Relaxed structures from a DFT study of an interstitial N2 molecule in amorphous Ga-Zn oxide (Ga:Zn = 1:2)

They can include metastable forms and reference structures, such as a clean host or a free molecule. Learned potentials proposed many of the starting structures, and made any amorphous part.

A periodic cell (Ga24N2O84Zn48), relaxed in r2SCAN:
158
Lattice="12.5606 0 0 0 12.5606 0 0 0 12.5606" pbc="T T T"
Zn 10.913 9.029 0.05
O 4.501 5.93 0.239
Zn 1.369 4.142 0.342
Zn 7.959 7.277 0.285
N 9.287 2.184 0.427
Zn 3.905 10.016 0.395
Zn 5.234 0.173 0.532
O 2.038 10.712 0.496
O 12.038 3.802 0.604
Ga 5.992 4.907 0.734
N 8.577 2.74 1.047
Ga 8.092 11.64 1.013
O 0.24 0.337 1.096
O 9.512 8.113 1.059
O 3.586 1.016 1.165
Zn 0.975 9.304 1.34
Zn 2.893 6.532 1.379
Ga 11.322 11.785 1.383
O 6.848 0.358 1.506
Zn 0.004 2.131 1.645
O 3.794 8.241 1.619
O 11.633 9.971 1.603
Ga 3.635 2.789 1.73
O 6.898 6.236 1.692
Zn 2.202 12.263 1.702
O 5.499 3.533 1.846
O 7.272 10.179 1.761
O 9.609 12.151 1.897
Zn 5.681 7.808 1.983
O 1.714 3.122 2.096
Zn 11.217 4.503 2.234
O 4.255 10.882 2.173
Zn 10.311 7.243 2.491
Ga 5.881 10.568 2.914
O 11.41 2.65 3.05
O 2.151 5.936 3.007
Zn 8.199 9.152 3.081
Zn 3.102 9.357 3.117
O 9.389 4.659 3.192
O 11.671 6.193 3.248
O 1.178 8.88 3.174
Zn 6.917 0.847 3.358
Zn 7.861 5.851 3.39
Zn 11.932 9.762 3.513
O 3.743 3.349 3.615
Ga 2.126 4.22 3.574
O 6.048 8.824 3.633
O 11.748 11.778 3.619
O 2.241 12.303 3.642
Ga 5.545 3.693 3.735
O 8.837 7.52 3.796
Zn 0.819 7.081 3.92
Zn 9.773 12.015 3.919
Zn 9.651 2.864 3.952
O 8.784 1.175 4.274
O 5.989 11.828 4.265
O 8.683 10.506 4.418
O 6.104 2.146 4.508
O 6.384 5.154 4.465
Zn 3.918 11.84 4.55
Ga 0.712 12.157 4.6
Zn 12.309 2.64 4.765
Zn 10.44 5.502 4.771
O 3.562 9.895 4.894
O 1.218 3.836 5.057
O 11.25 9.008 5.067
O 10.813 3.69 5.45
Zn 5.094 8.797 5.402
Zn 9.397 8.482 5.5
O 0.501 1.094 5.662
O 4.451 7.008 5.692
Zn 7.291 11.02 5.67
O 1.023 7.016 5.836
O 0.944 10.812 5.921
Zn 8.046 1.422 5.982
Ga 5.879 5.981 6.069
Zn 5.082 1.771 6.16
Zn 0.77 5.161 6.25
O 9.962 6.663 6.202
O 4.022 0.017 6.401
Zn 2.369 9.699 6.405
Ga 11.916 10.025 6.415
Zn 2.794 6.979 6.661
O 10.994 11.613 6.724
Zn 2.198 1.333 6.753
O 5.828 10.115 6.756
O 3.539 2.627 6.915
O 7.125 7.08 6.925
O 8.736 9.524 7.035
O 8.134 12.311 7.037
O 8.613 4.335 7.119
O 6.753 2.054 7.185
Zn 11.856 0.722 7.283
Zn 10.534 3.831 7.346
O 5.475 4.618 7.276
Zn 11.42 7.082 7.492
Ga 8.65 6.156 7.569
Ga 9.428 11.139 7.572
Ga 4.837 11.445 7.646
O 3.05 8.605 7.718
O 12.119 5.181 7.787
O 2.422 5.252 7.76
O 11.895 8.932 7.89
Zn 7.095 8.984 7.866
O 10.62 2.022 8.017
Ga 7.049 3.778 7.97
Ga 3.828 4.048 8.008
O 1.019 0.883 8.255
Zn 7.4 0.906 8.777
O 9.891 6.795 8.768
O 6.06 12.076 8.94
Ga 0.987 5.298 9.009
O 7.393 5.443 9.107
O 3.584 11.407 9.098
O 10.128 10.927 9.287
Zn 1.748 11.973 9.31
Zn 6.245 6.872 9.499
Zn 2.994 7.967 9.476
Ga 11.536 9.699 9.526
O 7.239 2.856 9.584
Zn 0.814 2.14 9.726
O 1.252 6.977 9.737
O 6.625 8.731 9.671
Ga 10.113 2.035 9.798
O 4.046 3.698 9.785
O 0.538 10.586 9.983
O 8.898 0.703 10.09
O 4.421 6.635 10.142
O 0.882 3.971 10.252
Ga 4.852 12.047 10.326
O 9.749 3.755 10.394
Zn 5.605 2.851 10.632
Ga 8.067 4.522 10.625
Ga 10.101 6.873 10.553
O 11.679 1.842 10.763
O 10.637 8.66 10.758
O 1.709 0.689 10.891
Ga 9.556 11.732 10.854
O 4.898 1.117 11.216
Zn 3.533 4.954 11.183
Zn 11.521 3.987 11.282
O 11.561 5.983 11.254
O 3.315 8.785 11.317
Zn 1.585 9.806 11.349
Zn 6.73 9.782 11.293
O 8.641 6.184 11.434
Ga 0.593 6.847 11.467
Zn 12.519 0.267 11.628
Zn 3.065 1.64 11.758
O 6.626 4.166 11.774
Ga 4.628 7.53 11.776
O 8.179 11.015 11.83
O 5.209 11.065 11.854
O 11.012 11.63 11.992
O 1.914 5.906 12.332
O 0.388 8.456 12.283
O 3.211 3.418 12.504
O 6.194 8.237 12.473

A periodic cell (Ga24N2O84Zn48), relaxed in HSE06:
158
Lattice="12.5606 0 0 0 12.5606 0 0 0 12.5606" pbc="T T T"
Zn 10.924 8.983 0.057
O 4.506 5.932 0.232
Zn 7.963 7.263 0.284
N 9.244 2.176 0.419
Zn 1.371 4.149 0.358
Zn 3.898 10.024 0.383
Zn 5.242 0.184 0.517
O 2.034 10.717 0.493
O 12.041 3.805 0.606
Ga 5.989 4.907 0.732
N 8.551 2.734 1.046
O 9.538 8.057 1.04
Ga 8.089 11.632 1.018
O 0.221 0.338 1.105
O 3.59 1.019 1.162
Zn 0.957 9.326 1.332
Zn 2.901 6.535 1.366
Ga 11.309 11.777 1.354
O 6.841 0.338 1.517
O 3.799 8.242 1.6
O 11.621 9.974 1.6
Zn 12.557 2.134 1.654
Ga 3.635 2.789 1.725
O 6.89 6.236 1.687
Zn 2.205 12.268 1.708
O 5.496 3.538 1.844
O 7.275 10.174 1.77
O 9.609 12.149 1.885
Zn 5.685 7.822 1.967
O 1.714 3.112 2.094
Zn 11.22 4.505 2.239
O 4.25 10.876 2.165
Zn 10.287 7.232 2.52
Ga 5.876 10.583 2.902
O 2.144 5.921 2.975
O 11.416 2.66 3.06
Zn 8.163 9.17 3.143
Zn 3.103 9.362 3.102
O 9.385 4.671 3.188
O 1.18 8.881 3.156
O 11.669 6.189 3.256
Zn 6.913 0.845 3.37
Zn 7.849 5.849 3.385
Zn 11.958 9.783 3.519
O 3.741 3.364 3.594
Ga 2.123 4.217 3.562
O 6.041 8.839 3.623
O 11.749 11.78 3.636
O 2.234 12.295 3.649
Ga 5.539 3.691 3.728
O 8.818 7.524 3.807
Zn 9.657 2.871 3.944
Zn 0.831 7.076 3.896
Zn 9.774 12.031 3.904
O 8.777 1.189 4.276
O 5.977 11.825 4.262
O 8.671 10.542 4.426
O 6.079 2.146 4.499
O 6.383 5.141 4.466
Zn 3.911 11.829 4.561
Ga 0.709 12.162 4.611
Zn 12.315 2.654 4.778
Zn 10.444 5.491 4.773
O 3.556 9.883 4.887
O 1.209 3.865 5.042
O 11.241 9.023 5.062
Zn 5.092 8.802 5.395
O 10.802 3.681 5.452
Zn 9.41 8.464 5.516
O 0.508 1.099 5.665
O 4.482 7.006 5.692
Zn 7.283 11.033 5.68
O 1.084 7.032 5.803
O 0.931 10.804 5.916
Zn 8.071 1.414 6
Ga 5.893 5.968 6.07
Zn 5.087 1.779 6.167
Zn 0.808 5.193 6.249
O 9.962 6.65 6.21
O 4.021 0.018 6.407
Zn 2.344 9.662 6.377
Ga 11.903 10.028 6.415
Zn 2.833 6.973 6.665
Zn 2.214 1.314 6.768
O 5.82 10.122 6.759
O 10.998 11.611 6.755
O 3.542 2.627 6.927
O 7.13 7.066 6.931
O 8.733 9.528 7.029
O 8.143 12.309 7.048
O 8.617 4.33 7.134
O 6.765 2.057 7.179
Zn 11.867 0.723 7.289
Zn 10.542 3.833 7.345
O 5.482 4.613 7.277
Zn 11.401 7.081 7.514
Ga 8.647 6.145 7.576
Ga 9.428 11.132 7.58
O 3.048 8.606 7.714
Ga 4.83 11.447 7.651
O 12.138 5.198 7.772
O 2.436 5.252 7.762
O 11.88 8.934 7.888
Zn 7.092 8.983 7.857
O 10.642 2.032 8.031
Ga 7.053 3.774 7.974
Ga 3.837 4.046 8.011
O 1.027 0.878 8.259
Zn 7.396 0.906 8.781
O 9.882 6.779 8.776
O 6.05 12.083 8.936
Ga 0.993 5.3 9
O 7.388 5.433 9.111
O 3.583 11.421 9.1
O 10.113 10.908 9.295
Zn 1.741 11.972 9.329
Zn 6.256 6.873 9.51
Zn 3.003 7.96 9.471
Ga 11.534 9.699 9.526
O 7.232 2.85 9.582
Zn 0.806 2.138 9.726
O 1.259 6.97 9.739
O 6.646 8.729 9.666
Ga 10.113 2.039 9.801
O 4.052 3.708 9.787
O 0.542 10.567 9.979
O 8.911 0.698 10.076
O 4.432 6.645 10.149
O 0.878 3.974 10.23
Ga 4.85 12.051 10.321
O 9.739 3.747 10.406
Zn 5.607 2.857 10.635
Ga 8.065 4.52 10.625
Ga 10.101 6.87 10.557
O 11.675 1.857 10.766
O 10.651 8.649 10.755
O 1.702 0.702 10.898
Ga 9.551 11.73 10.853
O 4.897 1.117 11.21
Zn 3.531 4.958 11.185
O 11.562 5.982 11.247
Zn 11.52 3.988 11.284
O 3.316 8.786 11.313
Zn 6.731 9.783 11.288
O 8.637 6.183 11.42
Zn 1.577 9.789 11.356
Ga 0.595 6.836 11.461
Zn 12.513 0.299 11.645
Zn 3.072 1.641 11.76
O 6.633 4.165 11.78
Ga 4.625 7.536 11.779
O 8.178 11.025 11.834
O 5.207 11.071 11.842
O 11.009 11.649 11.98
O 1.915 5.902 12.325
O 0.392 8.435 12.29
O 3.208 3.419 12.509
O 6.197 8.234 12.463
